Relaxed structures: Fm-3m HfC(100) on P4/mmm NbRu(101)

6 cells of HfC(100) on 5 of NbRu(101), with [01-3] along [12-1]; the film is strained by +3.8% and +3.7% in the plane and −1.2% along its normal. The learned potential PET-MAD placed the film on the substrate, for up to three pairs of terminations. DFT then relaxed up to 6 Å on each side of the interface, with the rest of the substrate held and the rest of the film rigid, and the same atoms of each slab alone.

The interface (30 C, 30 Hf, 30 Nb and 30 Ru atoms), relaxed in r2SCAN+rVV10:
120
Lattice="-6.0773 4.559 0 -3.0387 -9.118 0 0 0 35.84" pbc="T T F"
Nb -6.076 -6.012 6.519
Nb -3.038 -6.012 6.519
Nb -6.076 -1.453 6.519
Nb -3.038 -1.453 6.519
Nb -6.076 3.106 6.519
Ru -7.59 -3.727 6.751
Ru -4.551 -3.727 6.751
Ru -1.513 -3.727 6.751
Ru -4.551 0.832 6.751
Ru -1.513 0.832 6.751
Ru -4.559 -6.008 8.735
Ru -7.598 -1.449 8.735
Ru -4.559 -1.449 8.735
Ru -1.52 -1.449 8.735
Ru -4.559 3.11 8.735
Nb -3.036 -8.295 8.822
Nb -6.075 -3.736 8.822
Nb -3.036 -3.736 8.822
Nb -6.075 0.823 8.822
Nb -3.036 0.823 8.822
Nb -6.077 -6.076 11.067
Nb -3.039 -6.076 11.067
Ru -7.597 -3.796 11.067
Ru -4.558 -3.796 11.067
Ru -1.519 -3.796 11.067
Nb -6.077 -1.517 11.067
Nb -3.039 -1.517 11.067
Ru -4.558 0.763 11.067
Ru -1.519 0.763 11.067
Nb -6.077 3.042 11.067
Ru -4.593 -6.017 13.153
Ru -4.595 3.07 13.192
Nb -6.157 -3.881 13.261
Nb -2.912 -3.932 13.318
Ru -4.53 -1.7 13.329
Ru -7.613 -1.621 13.305
Nb -3.322 -8.464 13.386
Ru -1.488 -1.775 13.444
Nb -5.802 0.691 13.477
Nb -3.029 0.674 13.522
Ru -7.675 -3.995 15.331
Ru -4.59 -3.944 15.323
Nb -3.388 -6.429 15.544
Nb -6.128 -6.542 15.567
Ru -1.533 -4.093 15.584
Nb -6.144 -1.763 15.569
Nb -2.974 -1.875 15.697
Nb -5.806 2.681 15.778
Ru -4.567 0.186 15.934
Ru -1.454 0.207 15.851
Nb -6.171 -4.436 17.326
Ru -7.67 -1.969 17.467
Nb -3.331 -4.55 17.766
Ru -1.6 -2.098 17.892
Ru -4.496 -6.762 17.956
Ru -4.733 -2.198 17.997
Nb -2.886 0.153 18.036
Nb -8.716 -4.328 18.128
Nb -6.363 0.278 18.141
Ru -4.401 2.236 18.104
C -3.738 -5.628 20.031
C -2.184 -1.073 20.063
Hf -5.953 -4.929 20.249
C -8.35 -4.17 20.216
C -5.183 -2.608 20.199
Hf -7.479 -1.898 20.214
C -6.672 0.349 20.244
C -3.738 1.903 20.223
Hf -2.941 -3.304 20.296
Hf -4.455 -7.933 20.413
Hf -4.465 -0.352 20.409
Hf -5.991 2.644 20.35
C -4.455 -7.943 22.545
Hf -3.685 -5.654 22.52
C -5.975 -4.921 22.46
Hf -8.251 -4.145 22.534
C -2.931 -3.395 22.501
Hf -5.223 -2.643 22.503
C -7.511 -1.877 22.471
C -4.447 -0.369 22.549
Hf -6.766 0.384 22.539
Hf -3.71 1.939 22.536
C -5.995 2.685 22.529
Hf -2.172 -1.129 22.565
Hf -4.46 -7.957 24.801
C -3.699 -5.675 24.801
Hf -5.98 -4.917 24.801
C -8.257 -4.155 24.801
Hf -2.941 -3.398 24.801
C -5.219 -2.636 24.801
Hf -7.499 -1.878 24.801
C -2.18 -1.116 24.801
Hf -4.46 -0.358 24.801
C -6.738 0.404 24.801
C -3.7 1.923 24.801
Hf -5.98 2.681 24.801
C -4.462 -7.958 27.104
Hf -3.699 -5.676 27.063
C -5.981 -4.919 27.104
Hf -8.257 -4.156 27.063
C -2.943 -3.399 27.104
Hf -5.218 -2.637 27.063
C -7.501 -1.879 27.104
Hf -2.18 -1.117 27.063
C -4.462 -0.36 27.104
Hf -6.738 0.403 27.063
Hf -3.699 1.922 27.063
C -5.981 2.68 27.104
Hf -4.461 -7.957 29.285
Hf -5.98 -4.917 29.285
Hf -2.941 -3.398 29.285
Hf -7.499 -1.878 29.285
Hf -4.461 -0.358 29.285
Hf -5.98 2.681 29.285
C -3.701 -5.679 29.355
C -8.259 -4.159 29.355
C -5.22 -2.64 29.355
C -2.181 -1.12 29.355
C -6.739 0.4 29.355
C -3.701 1.919 29.355

The strained slab of Fm-3m HfC(100) alone (30 C and 30 Hf atoms), relaxed in r2SCAN+rVV10:
60
Lattice="-6.0773 4.559 0 -3.0387 -9.118 0 0 0 22.4" pbc="T T F"
Hf -4.472 -7.978 6.719
C -3.713 -5.699 6.658
Hf -5.991 -4.938 6.719
C -8.271 -4.179 6.658
Hf -2.953 -3.419 6.719
C -5.232 -2.66 6.658
Hf -7.511 -1.899 6.719
C -2.193 -1.139 6.658
Hf -4.472 -0.379 6.719
C -6.752 0.38 6.658
C -3.713 1.9 6.658
Hf -5.991 2.66 6.719
C -4.472 -7.978 8.902
Hf -3.712 -5.698 8.927
C -5.991 -4.938 8.902
Hf -8.27 -4.178 8.927
C -2.953 -3.418 8.902
Hf -5.232 -2.658 8.927
C -7.511 -1.899 8.902
Hf -2.193 -1.139 8.927
C -4.472 -0.379 8.902
Hf -6.751 0.381 8.927
Hf -3.712 1.901 8.927
C -5.992 2.66 8.902
Hf -4.472 -7.978 11.201
C -3.712 -5.696 11.2
Hf -5.992 -4.939 11.201
C -8.269 -4.177 11.2
Hf -2.953 -3.419 11.201
C -5.231 -2.657 11.2
Hf -7.511 -1.899 11.201
C -2.192 -1.137 11.2
Hf -4.472 -0.38 11.201
C -6.75 0.382 11.2
C -3.712 1.902 11.2
Hf -5.992 2.66 11.201
C -4.474 -7.979 13.504
Hf -3.711 -5.697 13.462
C -5.993 -4.94 13.504
Hf -8.269 -4.178 13.462
C -2.955 -3.42 13.504
Hf -5.23 -2.658 13.462
C -7.513 -1.901 13.504
Hf -2.192 -1.138 13.462
C -4.474 -0.381 13.504
Hf -6.75 0.381 13.462
Hf -3.711 1.901 13.462
C -5.993 2.658 13.504
Hf -4.473 -7.978 15.685
Hf -5.992 -4.939 15.685
Hf -2.953 -3.419 15.685
Hf -7.511 -1.899 15.685
Hf -4.473 -0.38 15.685
Hf -5.992 2.66 15.685
C -3.713 -5.7 15.754
C -8.271 -4.181 15.754
C -5.232 -2.661 15.754
C -2.193 -1.141 15.754
C -6.751 0.379 15.754
C -3.713 1.898 15.754
